Relaxed structures from a DFT study of Pt on W's site at the 1/2⟨111⟩ edge dislocation in W (Im-3m)

They can include metastable forms and reference structures, such as a clean host or a free molecule. Learned potentials proposed many of the starting structures, and made any amorphous part.

The defect in the dipole's cell (PtW608), relaxed in PBEsol with the first 428 atoms held:
609
Lattice="39.8148 0 0 0.4843 31.2347 -2.5757 0 0 7.7272" pbc="T T T"
W 0.711 15.689 -1.291
W 3.355 15.82 -1.294
W 16.659 15.759 -1.286
W 6.01 15.929 -1.294
W 14.012 15.882 -1.284
W 8.679 15.984 -1.291
W 11.351 15.967 -1.287
W 0.592 20.234 -1.29
W 3.272 20.339 -1.292
W 16.762 20.297 -1.286
W 5.967 20.417 -1.292
W 11.377 20.444 -1.288
W 14.076 20.389 -1.286
W 8.672 20.455 -1.29
W 0.388 24.712 -1.285
W 3.152 24.807 -1.289
W 16.925 24.777 -1.291
W 5.909 24.88 -1.291
W 8.663 24.918 -1.29
W 11.415 24.911 -1.289
W 14.168 24.861 -1.289
W 22.781 28.905 -1.29
W 19.92 29.047 -1.291
W 37.164 28.962 -1.287
W 40.011 29.091 -1.287
W 3.028 29.21 -1.289
W 17.08 29.177 -1.29
W 5.849 29.31 -1.29
W 14.257 29.289 -1.29
W 8.653 29.368 -1.291
W 11.45 29.361 -1.29
W 5.374 9.097 -0.057
W 7.901 9.272 -0.063
W 0.574 0.068 -0.001
W 17.627 0.074 -0.002
W 3.426 0.197 -0.001
W 14.772 0.211 -0.003
W 6.273 0.311 -0.003
W 11.928 0.324 0
W 9.102 0.365 -0.002
W 26.237 4.12 -0.001
W 29.012 4.095 0
W 31.789 4.123 0.001
W 23.455 4.192 0
W 34.573 4.195 0
W 20.657 4.295 0.002
W 37.372 4.295 -0.003
W 0.37 4.408 -0.006
W 17.84 4.415 0.005
W 3.21 4.536 -0.01
W 14.991 4.553 0.006
W 6.105 4.687 -0.01
W 12.079 4.715 -0.001
W 9.093 4.819 0
W 23.569 8.638 -0.002
W 26.292 8.576 -0.002
W 29.019 8.553 -0.001
W 31.748 8.574 0.001
W 34.474 8.634 0.002
W 20.855 8.729 0.001
W 37.193 8.722 -0.002
W 18.154 8.838 0.008
W 39.901 8.827 -0.008
W 2.76 8.949 -0.023
W 15.489 8.968 0.026
W 10.375 9.293 0.041
W 18.364 13.384 -0.001
W 39.701 13.363 0
W 2.523 13.502 -0.004
W 15.731 13.528 0.002
W 5.157 13.643 -0.005
W 7.801 13.742 -0.004
W 13.098 13.666 0.002
W 10.452 13.753 0
W 2.43 18.047 -0.005
W 5.097 18.148 -0.005
W 15.82 18.071 0.002
W 7.779 18.21 -0.003
W 10.468 18.217 0
W 13.151 18.166 0.002
W 2.308 22.552 -0.002
W 5.031 22.632 -0.004
W 15.933 22.578 -0.001
W 7.758 22.681 -0.003
W 10.486 22.687 -0.001
W 13.212 22.651 0
W 18.875 26.91 -0.005
W 39.164 26.873 0.003
W 2.158 26.983 0
W 16.072 27.02 -0.002
W 4.952 27.076 -0.002
W 7.733 27.134 -0.003
W 10.508 27.145 -0.002
W 13.285 27.104 -0.001
W 27.611 30.897 -0.001
W 30.434 30.887 0.001
W 24.773 30.992 0
W 33.269 30.965 0
W 21.919 31.124 0
W 36.119 31.087 -0.002
W 38.972 31.217 -0.001
W 12.895 9.13 0.063
W 7.845 6.914 1.249
W 25.276 1.925 1.288
W 28.078 1.872 1.288
W 30.875 1.887 1.288
W 22.458 2.027 1.288
W 33.685 1.962 1.288
W 36.509 2.071 1.286
W 19.623 2.152 1.289
W 39.346 2.193 1.285
W 2.385 2.325 1.284
W 16.77 2.29 1.288
W 13.895 2.44 1.286
W 5.261 2.468 1.286
W 8.141 2.579 1.282
W 11.014 2.568 1.288
W 28.098 6.325 1.287
W 30.85 6.332 1.288
W 22.591 6.436 1.289
W 25.346 6.362 1.287
W 33.605 6.383 1.288
W 19.829 6.534 1.292
W 36.365 6.465 1.286
W 17.058 6.646 1.3
W 39.13 6.564 1.281
W 2.091 6.674 1.271
W 4.908 6.789 1.259
W 14.248 6.765 1.31
W 11.331 6.902 1.325
W 36.219 10.936 1.29
W 20.054 11.022 1.287
W 38.894 11.047 1.287
W 17.401 11.149 1.293
W 1.731 11.175 1.279
W 4.355 11.326 1.27
W 14.775 11.3 1.302
W 6.958 11.479 1.267
W 9.565 11.543 1.288
W 12.173 11.461 1.306
W 1.592 15.734 1.284
W 17.539 15.714 1.289
W 14.896 15.844 1.292
W 4.239 15.86 1.281
W 12.24 15.945 1.29
W 6.899 15.955 1.283
W 9.57 15.986 1.287
W 1.483 20.271 1.284
W 17.653 20.261 1.288
W 4.169 20.369 1.283
W 6.868 20.435 1.285
W 12.278 20.431 1.289
W 14.973 20.361 1.29
W 9.574 20.457 1.287
W 1.309 24.746 1.289
W 17.845 24.745 1.283
W 4.072 24.835 1.286
W 15.086 24.836 1.286
W 6.828 24.898 1.285
W 9.58 24.921 1.286
W 12.332 24.899 1.287
W 35.253 28.87 1.289
W 20.871 29.001 1.285
W 38.115 29.006 1.289
W 1.141 29.131 1.288
W 18.025 29.135 1.285
W 3.97 29.246 1.286
W 6.786 29.336 1.285
W 12.383 29.343 1.285
W 15.196 29.255 1.286
W 9.586 29.374 1.285
W 3.644 8.994 2.544
W 6.228 9.16 2.504
W 8.746 9.3 2.54
W 18.579 0.028 2.575
W 1.525 0.112 2.575
W 4.377 0.238 2.574
W 15.724 0.166 2.573
W 7.218 0.338 2.571
W 12.874 0.291 2.574
W 10.042 0.362 2.574
W 27.163 4.106 2.575
W 29.937 4.099 2.576
W 32.716 4.143 2.576
W 24.384 4.164 2.575
W 35.505 4.226 2.575
W 21.591 4.258 2.577
W 38.308 4.331 2.572
W 1.313 4.449 2.568
W 18.781 4.373 2.579
W 15.946 4.505 2.583
W 4.167 4.583 2.566
W 7.089 4.737 2.574
W 13.058 4.661 2.581
W 10.076 4.81 2.566
W 24.476 8.614 2.573
W 27.2 8.563 2.574
W 29.928 8.555 2.576
W 32.656 8.59 2.577
W 21.758 8.696 2.575
W 35.381 8.661 2.577
W 19.052 8.8 2.581
W 38.098 8.755 2.572
W 0.982 8.865 2.564
W 16.375 8.921 2.593
W 13.754 9.07 2.625
W 11.222 9.255 2.642
W 19.244 13.339 2.574
W 37.936 13.276 2.577
W 0.766 13.408 2.574
W 16.608 13.479 2.577
W 3.401 13.55 2.571
W 13.976 13.623 2.578
W 6.037 13.683 2.571
W 11.336 13.732 2.577
W 8.685 13.758 2.573
W 0.66 17.966 2.572
W 16.705 18.033 2.577
W 3.317 18.084 2.57
W 14.043 18.138 2.578
W 5.99 18.174 2.571
W 8.675 18.219 2.573
W 11.364 18.205 2.576
W 0.498 22.487 2.577
W 16.838 22.548 2.574
W 3.215 22.581 2.572
W 14.12 22.63 2.576
W 5.939 22.653 2.572
W 8.667 22.688 2.573
W 11.395 22.68 2.575
W 19.814 26.871 2.57
W 40.102 26.911 2.577
W 3.09 27.016 2.574
W 17.005 26.986 2.572
W 5.88 27.1 2.573
W 8.658 27.144 2.573
W 11.433 27.137 2.574
W 14.212 27.08 2.574
W 28.553 30.881 2.576
W 31.377 30.904 2.578
W 25.72 30.953 2.575
W 34.218 31.004 2.575
W 22.871 31.078 2.576
W 37.07 31.13 2.574
W 20.015 31.216 2.575
W 3.022 6.712 3.841
W 5.87 6.835 3.829
W 5.223 11.382 3.842
W 7.826 11.514 3.846
W 26.212 1.9 3.864
W 29.01 1.869 3.864
W 31.81 1.906 3.864
W 23.399 1.989 3.863
W 34.625 1.996 3.863
W 20.57 2.109 3.864
W 37.454 2.111 3.861
W 0.48 2.236 3.86
W 17.724 2.243 3.864
W 3.342 2.372 3.86
W 14.856 2.39 3.862
W 6.223 2.512 3.862
W 11.973 2.532 3.86
W 9.099 2.584 3.859
W 26.263 6.345 3.862
W 29.015 6.322 3.863
W 31.768 6.345 3.864
W 23.51 6.408 3.863
W 34.524 6.407 3.863
W 20.75 6.499 3.866
W 37.286 6.497 3.86
W 0.238 6.599 3.854
W 17.984 6.607 3.872
W 15.193 6.724 3.884
W 8.96 6.919 3.85
W 12.319 6.864 3.899
W 20.943 10.983 3.861
W 37.113 10.971 3.865
W 18.283 11.105 3.866
W 39.78 11.088 3.86
W 2.609 11.222 3.852
W 15.648 11.246 3.874
W 13.041 11.413 3.883
W 10.437 11.53 3.874
W 39.646 15.643 3.862
W 18.419 15.668 3.863
W 2.473 15.778 3.858
W 15.778 15.802 3.867
W 5.124 15.897 3.857
W 13.127 15.916 3.867
W 7.788 15.974 3.86
W 10.46 15.981 3.864
W 2.377 20.306 3.859
W 15.868 20.331 3.865
W 5.068 20.395 3.859
W 7.77 20.447 3.861
W 13.178 20.412 3.865
W 10.476 20.453 3.863
W 18.767 24.71 3.857
W 39.28 24.678 3.868
W 2.231 24.778 3.863
W 16.005 24.808 3.861
W 4.99 24.859 3.861
W 7.746 24.911 3.861
W 10.498 24.919 3.862
W 13.25 24.882 3.862
W 36.209 28.917 3.865
W 21.824 28.954 3.861
W 39.063 29.049 3.864
W 18.971 29.092 3.86
W 2.086 29.171 3.863
W 16.137 29.217 3.861
W 4.91 29.28 3.861
W 13.319 29.319 3.861
W 7.72 29.356 3.861
W 10.518 29.371 3.861
W 16.676 0.12 5.149
W 5.325 0.277 5.149
W 13.822 0.253 5.149
W 8.161 0.356 5.148
W 36.438 4.259 5.149
W 39.246 4.369 5.146
W 2.259 4.491 5.142
W 5.133 4.634 5.141
W 11.078 4.768 5.137
W 25.384 8.593 5.149
W 39.001 8.79 5.146
W 1.873 8.905 5.135
W 4.513 9.043 5.108
W 7.064 9.223 5.073
W 20.125 13.295 5.148
W 1.645 13.455 5.149
W 4.278 13.598 5.146
W 6.918 13.717 5.147
W 1.544 18.008 5.147
W 4.206 18.118 5.146
W 6.884 18.195 5.147
W 17.742 22.515 5.148
W 4.122 22.608 5.147
W 6.848 22.669 5.148
W 20.755 26.829 5.144
W 17.939 26.949 5.147
W 6.806 27.119 5.148
W 9.583 27.148 5.149
W 15.141 27.052 5.149
W 39.438 0.025 5.15
W 2.475 0.155 5.151
W 10.984 0.347 5.151
W 25.311 4.14 5.151
W 28.088 4.098 5.151
W 30.863 4.108 5.152
W 22.524 4.224 5.152
W 33.644 4.167 5.151
W 19.72 4.334 5.154
W 16.896 4.459 5.158
W 14.028 4.606 5.156
W 8.095 4.783 5.159
W 28.11 8.556 5.15
W 30.838 8.562 5.152
W 33.565 8.611 5.153
W 22.663 8.666 5.15
W 36.287 8.69 5.151
W 19.952 8.763 5.154
W 17.263 8.878 5.163
W 14.616 9.017 5.187
W 12.057 9.2 5.225
W 9.556 9.3 5.156
W 38.819 13.319 5.152
W 17.486 13.431 5.151
W 14.854 13.577 5.154
W 12.218 13.703 5.154
W 9.568 13.762 5.15
W 17.589 17.992 5.153
W 14.932 18.106 5.154
W 9.572 18.221 5.15
W 12.259 18.189 5.153
W 1.403 22.52 5.151
W 15.027 22.606 5.151
W 9.577 22.69 5.15
W 12.304 22.668 5.151
W 38.225 26.834 5.155
W 1.223 26.947 5.152
W 4.022 27.047 5.15
W 12.358 27.123 5.15
W 26.667 30.92 5.15
W 29.493 30.878 5.151
W 32.322 30.931 5.152
W 23.822 31.034 5.152
W 35.168 31.045 5.15
W 20.968 31.17 5.151
W 38.021 31.173 5.15
W 27.145 1.883 6.44
W 29.943 1.875 6.44
W 32.746 1.932 6.439
W 24.338 1.955 6.439
W 35.567 2.032 6.438
W 21.515 2.067 6.44
W 18.675 2.197 6.44
W 38.399 2.151 6.436
W 1.431 2.28 6.436
W 15.814 2.339 6.439
W 4.301 2.42 6.437
W 12.933 2.49 6.436
W 7.182 2.55 6.436
W 10.057 2.582 6.439
W 27.181 6.332 6.438
W 29.933 6.325 6.439
W 24.428 6.383 6.439
W 32.686 6.362 6.44
W 35.444 6.435 6.438
W 21.671 6.467 6.441
W 38.208 6.53 6.435
W 1.163 6.636 6.426
W 18.907 6.569 6.446
W 3.961 6.749 6.413
W 6.849 6.882 6.393
W 21.835 10.947 6.436
W 38.005 11.008 6.439
W 0.849 11.131 6.433
W 19.167 11.063 6.44
W 16.523 11.196 6.447
W 3.483 11.273 6.424
W 6.089 11.435 6.417
W 8.694 11.537 6.429
W 16.128 6.685 6.456
W 13.293 6.811 6.466
W 10.273 6.922 6.451
W 13.906 11.357 6.457
W 11.304 11.501 6.455
W 27.32 19.748 -1.369
W 19.3 15.623 -1.289
W 24.7 19.894 -1.311
W 35.119 19.965 -1.269
W 22.079 20.051 -1.302
W 37.752 20.11 -1.281
W 19.433 20.182 -1.292
W 28.272 24.336 -1.303
W 25.294 24.436 -1.318
W 34.628 24.493 -1.261
W 22.466 24.561 -1.308
W 37.431 24.607 -1.275
W 19.689 24.674 -1.297
W 28.535 28.661 -1.29
W 31.409 28.687 -1.286
W 25.657 28.759 -1.288
W 34.289 28.817 -1.287
W 29.922 19.712 -1.248
W 32.514 19.798 -1.248
W 31.717 24.344 -1.247
W 26.559 22.052 -0.085
W 29.024 13.019 -0.001
W 31.713 13.046 0.002
W 23.666 13.142 -0.003
W 26.337 13.057 -0.003
W 34.39 13.124 0.002
W 37.053 13.233 0.003
W 21.008 13.254 -0.004
W 29.032 17.483 0.001
W 31.68 17.526 0.006
W 26.386 17.551 -0.005
W 34.32 17.639 0.009
W 23.749 17.673 -0.01
W 21.115 17.816 -0.004
W 36.953 17.785 0.004
W 18.473 17.949 0
W 39.594 17.922 -0.002
W 29.067 21.944 -0.021
W 23.991 22.232 -0.044
W 36.726 22.336 0.019
W 21.339 22.367 -0.017
W 18.646 22.481 -0.005
W 39.411 22.452 0.005
W 30.48 26.45 -0.01
W 27.494 26.494 0.008
W 24.563 26.642 -0.007
W 33.448 26.597 0.008
W 21.698 26.786 -0.009
W 36.332 26.75 0.008
W 31.55 22.002 0.086
W 34.093 22.193 0.053
W 28.158 19.735 1.24
W 25.568 19.839 1.248
W 25.418 10.833 1.284
W 28.12 10.791 1.286
W 30.827 10.794 1.288
W 33.528 10.848 1.291
W 22.728 10.915 1.283
W 25.477 15.342 1.288
W 28.135 15.264 1.285
W 30.816 15.252 1.282
W 33.474 15.344 1.294
W 22.821 15.445 1.28
W 36.126 15.461 1.293
W 20.18 15.577 1.285
W 38.766 15.597 1.288
W 33.381 19.849 1.314
W 22.956 20.003 1.27
W 35.994 20.016 1.304
W 20.315 20.14 1.281
W 38.632 20.153 1.291
W 29.469 24.338 1.279
W 26.276 24.385 1.253
W 32.709 24.393 1.324
W 23.399 24.522 1.261
W 35.568 24.532 1.309
W 20.612 24.637 1.276
W 38.356 24.643 1.296
W 26.617 28.718 1.29
W 29.494 28.66 1.288
W 32.368 28.726 1.287
W 23.736 28.856 1.286
W 30.76 19.723 1.365
W 27.395 21.981 2.503
W 24.855 22.189 2.515
W 27.232 13.039 2.573
W 29.92 13.024 2.577
W 24.554 13.11 2.57
W 32.608 13.065 2.58
W 21.892 13.214 2.572
W 35.279 13.157 2.579
W 29.932 17.44 2.554
W 27.286 17.548 2.586
W 24.628 17.627 2.567
W 32.564 17.556 2.588
W 35.199 17.687 2.583
W 21.993 17.768 2.569
W 37.834 17.831 2.578
W 19.356 17.906 2.575
W 29.893 21.97 2.603
W 34.963 22.244 2.614
W 22.227 22.325 2.553
W 19.547 22.444 2.567
W 37.62 22.378 2.588
W 28.501 26.449 2.587
W 31.485 26.492 2.57
W 25.529 26.589 2.568
W 22.647 26.74 2.566
W 34.419 26.654 2.582
W 37.281 26.793 2.583
W 32.39 22.064 2.66
Pt 29.042 19.628 3.848
W 26.392 19.803 3.825
W 23.818 19.953 3.84
W 27.256 24.342 3.822
W 24.344 24.481 3.835
W 21.537 24.599 3.848
W 26.317 10.815 3.86
W 29.021 10.786 3.863
W 31.727 10.809 3.865
W 23.623 10.883 3.859
W 34.427 10.872 3.867
W 26.359 15.302 3.857
W 29.028 15.253 3.862
W 31.699 15.284 3.87
W 23.703 15.406 3.857
W 34.359 15.379 3.87
W 21.06 15.533 3.859
W 37.005 15.506 3.867
W 31.689 19.766 3.905
W 34.261 19.912 3.89
W 21.199 20.097 3.854
W 36.871 20.065 3.874
W 18.544 20.222 3.862
W 39.52 20.194 3.864
W 30.707 24.316 3.879
W 33.677 24.447 3.893
W 36.502 24.569 3.881
W 27.576 28.681 3.864
W 30.451 28.664 3.867
W 24.695 28.807 3.863
W 33.329 28.769 3.864
W 28.128 13.028 5.149
W 25.443 13.079 5.146
W 22.778 13.176 5.147
W 30.781 17.525 5.141
W 25.504 17.586 5.139
W 22.87 17.722 5.144
W 20.233 17.861 5.149
W 28.223 21.976 5.1
W 25.715 22.122 5.078
W 23.112 22.279 5.119
W 20.443 22.406 5.14
W 26.503 26.538 5.145
W 23.601 26.693 5.142
W 30.817 13.031 5.153
W 33.499 13.094 5.156
W 36.167 13.194 5.155
W 28.133 17.453 5.175
W 33.442 17.594 5.16
W 36.077 17.735 5.158
W 38.711 17.877 5.152
W 30.708 21.937 5.207
W 33.233 22.146 5.224
W 35.841 22.292 5.178
W 38.512 22.415 5.16
W 29.493 26.424 5.151
W 32.475 26.543 5.157
W 35.378 26.704 5.159
W 27.217 10.798 6.438
W 29.923 10.79 6.44
W 32.628 10.825 6.441
W 24.52 10.857 6.435
W 35.323 10.903 6.443
W 27.241 15.265 6.444
W 29.92 15.258 6.441
W 32.582 15.321 6.439
W 24.586 15.368 6.432
W 35.242 15.418 6.447
W 21.938 15.488 6.433
W 37.886 15.551 6.442
